Relaxed point defects in VTi4N5 (C2/m)

Each is one defect in a periodic cell, named by the atoms that it adds and removes. Nearby atoms may have rearranged, and its site needn't be the most stable one. Unless it was free, the lattice is the bulk crystal's, which may come from another functional.

One interstitial H atom (HN20Ti16V4, net moment 0.1 μB), relaxed in r2SCAN with the lattice free:
41
Lattice="0.0001 5.9979 -0.0041 -1.3304 4.5028 -6.3979 -9.9083 -0.0003 0.0058" pbc="T T T"
V -1.362 7.531 -6.367
V -6.282 9.017 -6.393
V -1.371 10.45 -6.387
N -7.678 4.522 -5.772
N -2.699 6.004 -5.752
N -7.675 7.505 -5.765
N -2.725 9.004 -5.739
Ti -4.068 7.516 -5.155
Ti -4.071 4.52 -5.148
Ti -9.012 9.008 -5.145
Ti -9.012 6.005 -4.925
N -10.351 4.498 -4.465
N -5.384 6.007 -4.486
N -10.353 7.507 -4.471
N -5.387 9 -4.489
Ti -1.785 3.003 -3.865
Ti -6.754 4.496 -3.895
Ti -1.808 5.998 -3.863
Ti -6.752 7.495 -3.864
N -8.095 3.01 -3.207
N -3.138 4.505 -3.209
N -8.079 6.004 -3.172
N -3.144 7.505 -3.201
Ti -9.469 7.523 -2.58
Ti -4.481 3.017 -2.533
Ti -9.438 4.514 -2.532
Ti -4.487 6.005 -2.529
N -5.795 4.504 -1.953
N -5.858 1.511 -1.932
N -0.9 3.007 -1.916
N -0.899 6.006 -1.926
Ti -7.13 5.879 -1.376
Ti -2.214 1.489 -1.262
Ti -7.111 3.119 -1.342
Ti -2.216 4.489 -1.268
N -3.585 3.007 -0.657
N -3.586 6.003 -0.657
N -8.618 1.502 -0.64
N -8.543 4.493 -0.642
H -7.604 1.488 -0.427
V -4.95 1.528 -0.015
